Relaxed surfaces of ScTiN2 (R-3m)

Miller indices refer to the conventional cell with roughly a = 3.1 Å, c = 15.2 Å. A slab's termination, or an adsorbate's site, needn't be the most stable one. Unless it was free, the lattice is the bulk crystal's, which may come from another functional.

A (10-14) slab with OH added as an adsorbate (HN16OSc8Ti8), relaxed in RPBE with the first 16 atoms held:
34
Lattice="6.1994 0 0 0 6.2321 0 0 0 21.572" pbc="T T F"
N 0 3.254 6.214
N 3.1 3.254 6.214
N 0 6.207 6.245
N 3.1 6.207 6.245
Sc 1.55 1.598 6.26
Sc 4.65 1.598 6.26
Ti 1.55 4.741 6.418
Ti 4.65 4.741 6.418
N 1.55 1.545 8.419
N 4.65 1.545 8.419
N 1.55 4.757 8.373
N 4.65 4.757 8.373
Ti 0 0.074 8.481
Ti 3.1 0.074 8.481
Sc 0 3.116 8.463
Sc 3.1 3.116 8.463
N 0 0.071 10.633
Ti 1.531 1.513 10.609
Ti 4.668 1.513 10.609
Sc 1.533 4.738 10.633
Sc 4.666 4.738 10.633
N 3.1 0.062 10.662
N 0 3.073 10.697
N 3.1 3.083 10.694
Ti 3.1 3.121 12.643
Ti 0 3.046 12.651
Sc 3.1 0.016 12.832
N 1.552 1.627 12.776
N 4.648 1.627 12.776
N 1.573 4.546 12.837
N 4.626 4.545 12.837
Sc 0 6.181 13.241
O 0.001 0.04 15.149
H 6.187 6.217 16.108

A (10-14) slab with H added as an adsorbate (HN16Sc8Ti8), relaxed in r2SCAN with the first 16 atoms held:
33
Lattice="6.1366 0 0 0 6.1699 0 0 0 21.5061" pbc="T T F"
N 0 3.224 6.221
N 3.068 3.224 6.221
Sc 1.534 1.585 6.254
Sc 4.602 1.585 6.254
N 0 6.146 6.253
N 3.068 6.146 6.253
Ti 1.534 4.695 6.412
Ti 4.602 4.695 6.412
N 1.534 1.531 8.397
N 4.602 1.531 8.397
Sc 0 3.087 8.441
Sc 3.068 3.087 8.441
N 1.534 4.711 8.35
N 4.602 4.711 8.35
Ti 0 0.075 8.459
Ti 3.068 0.075 8.459
N 0 0.069 10.634
N 3.068 0.069 10.634
Ti 1.534 1.506 10.571
Ti 4.602 1.494 10.562
N 3.077 3.051 10.641
N 6.127 3.051 10.641
Sc 1.534 4.689 10.572
Sc 4.602 4.702 10.594
N 1.534 1.668 12.619
Ti 0.006 3.064 12.572
Ti 3.061 3.064 12.572
N 1.534 4.455 12.694
N 4.602 1.601 12.762
N 4.603 4.537 12.805
Sc 0.058 6.164 12.94
Sc 3.01 6.164 12.941
H 1.534 0.037 14.438

A (10-14) slab with H added as an adsorbate (HN16Sc8Ti8), relaxed in r2SCAN with the first 16 atoms held:
33
Lattice="6.1366 0 0 0 6.1699 0 0 0 21.5061" pbc="T T F"
N 0 3.224 6.221
N 3.068 3.224 6.221
Sc 1.534 1.585 6.254
Sc 4.602 1.585 6.254
N 0 6.146 6.253
N 3.068 6.146 6.253
Ti 1.534 4.695 6.412
Ti 4.602 4.695 6.412
N 1.534 1.531 8.397
N 4.602 1.531 8.397
Sc 0 3.087 8.441
Sc 3.068 3.087 8.441
N 1.534 4.711 8.35
N 4.602 4.711 8.35
Ti 0 0.075 8.459
Ti 3.068 0.075 8.459
N 0 0.079 10.622
N 3.068 0.073 10.596
Ti 1.507 1.552 10.58
Ti 4.63 1.552 10.58
N 0 3.046 10.625
Sc 1.513 4.663 10.58
Sc 4.623 4.663 10.58
N 3.068 3.061 10.659
Ti 3.068 3.057 12.604
Sc 3.068 0.005 12.746
N 1.565 1.62 12.701
N 4.572 1.62 12.701
Sc 0 0.056 12.793
Ti 0 3.145 12.838
N 1.531 4.562 12.784
N 4.606 4.562 12.784
H 0 2.886 14.575

A (10-14) slab with H added as an adsorbate (HN16Sc8Ti8), relaxed in r2SCAN with the first 16 atoms held:
33
Lattice="6.1366 0 0 0 6.1699 0 0 0 21.5061" pbc="T T F"
N 0 3.224 6.221
N 3.068 3.224 6.221
Sc 1.534 1.585 6.254
Sc 4.602 1.585 6.254
N 0 6.146 6.253
N 3.068 6.146 6.253
Ti 1.534 4.695 6.412
Ti 4.602 4.695 6.412
N 1.534 1.531 8.397
N 4.602 1.531 8.397
Sc 0 3.087 8.441
Sc 3.068 3.087 8.441
N 1.534 4.711 8.35
N 4.602 4.711 8.35
Ti 0 0.075 8.459
Ti 3.068 0.075 8.459
N 0 0.072 10.592
N 3.068 0.064 10.624
Ti 1.52 1.502 10.57
Ti 4.616 1.502 10.57
N 3.068 3.051 10.648
Sc 1.524 4.689 10.584
Sc 4.613 4.689 10.584
N 0 3.047 10.657
Ti 0 3.048 12.604
Ti 3.068 3.075 12.587
N 1.544 1.62 12.697
N 4.593 1.62 12.697
Sc 3.068 0.005 12.809
N 1.548 4.51 12.761
N 4.589 4.51 12.761
Sc 0 6.148 13.022
H 0 0.124 14.882

A (10-14) slab with S added as an adsorbate (N16SSc8Ti8), relaxed in r2SCAN with the first 16 atoms held:
33
Lattice="6.1366 0 0 0 6.1699 0 0 0 21.5061" pbc="T T F"
N 0 3.224 6.221
N 3.068 3.224 6.221
Sc 1.534 1.585 6.254
Sc 4.602 1.585 6.254
N 0 6.146 6.253
N 3.068 6.146 6.253
Ti 1.534 4.695 6.412
Ti 4.602 4.695 6.412
N 1.534 1.531 8.397
N 4.602 1.531 8.397
Sc 0 3.087 8.441
Sc 3.068 3.087 8.441
N 1.534 4.711 8.35
N 4.602 4.711 8.35
Ti 0 0.075 8.459
Ti 3.068 0.075 8.459
N 0 0.095 10.638
N 3.068 0.067 10.584
Ti 1.494 1.552 10.605
Ti 4.642 1.552 10.605
N 0 3.046 10.639
N 3.068 3.071 10.643
Sc 1.5 4.674 10.609
Sc 4.636 4.674 10.609
N 1.638 1.615 12.595
N 4.498 1.615 12.595
Ti 3.068 3.036 12.588
N 1.516 4.571 12.819
N 4.62 4.571 12.819
Sc 3.068 6.154 12.77
Sc 0 0.128 12.997
Ti 0 3.139 12.965
S 0 1.994 14.921

A (10-14) slab with S added as an adsorbate (N16SSc8Ti8), relaxed in r2SCAN with the first 16 atoms held:
33
Lattice="6.1366 0 0 0 6.1699 0 0 0 21.5061" pbc="T T F"
N 0 3.224 6.221
N 3.068 3.224 6.221
Sc 1.534 1.585 6.254
Sc 4.602 1.585 6.254
N 0 6.146 6.253
N 3.068 6.146 6.253
Ti 1.534 4.695 6.412
Ti 4.602 4.695 6.412
N 1.534 1.531 8.397
N 4.602 1.531 8.397
Sc 0 3.087 8.441
Sc 3.068 3.087 8.441
N 1.534 4.711 8.35
N 4.602 4.711 8.35
Ti 0 0.075 8.459
Ti 3.068 0.075 8.459
N 0.002 0.076 10.606
N 3.066 0.076 10.606
Ti 1.534 1.494 10.601
Ti 4.602 1.502 10.603
N 3.084 3.051 10.638
N 6.122 3.05 10.638
Sc 1.535 4.695 10.585
Sc 4.603 4.707 10.623
N 1.534 1.685 12.589
Ti 0.019 3.07 12.592
Ti 3.05 3.07 12.592
N 4.603 1.597 12.723
N 1.534 4.429 12.687
N 4.603 4.518 12.805
Sc 0.052 6.157 13.089
Sc 3.016 6.158 13.089
S 1.534 0.106 15.033

A (10-14) slab with S added as an adsorbate (N16SSc8Ti8), relaxed in r2SCAN with the first 16 atoms held:
33
Lattice="6.1366 0 0 0 6.1699 0 0 0 21.5061" pbc="T T F"
N 0 3.224 6.221
N 3.068 3.224 6.221
Sc 1.534 1.585 6.254
Sc 4.602 1.585 6.254
N 0 6.146 6.253
N 3.068 6.146 6.253
Ti 1.534 4.695 6.412
Ti 4.602 4.695 6.412
N 1.534 1.531 8.397
N 4.602 1.531 8.397
Sc 0 3.087 8.441
Sc 3.068 3.087 8.441
N 1.534 4.711 8.35
N 4.602 4.711 8.35
Ti 0 0.075 8.459
Ti 3.068 0.075 8.459
Ti 4.602 1.509 10.524
N 0.001 0.058 10.619
N 3.068 0.058 10.619
Ti 1.534 1.514 10.553
Sc 1.534 4.68 10.566
Sc 4.602 4.679 10.571
N 3.07 3.045 10.656
N 6.135 3.045 10.656
Ti 3.122 3.023 12.598
Ti 6.083 3.023 12.598
N 1.534 1.61 12.711
N 1.534 4.53 12.692
Sc 3.076 0.023 12.809
Sc 6.128 0.023 12.809
N 4.602 1.596 12.772
N 4.602 4.51 12.752
S 1.534 4.683 14.442
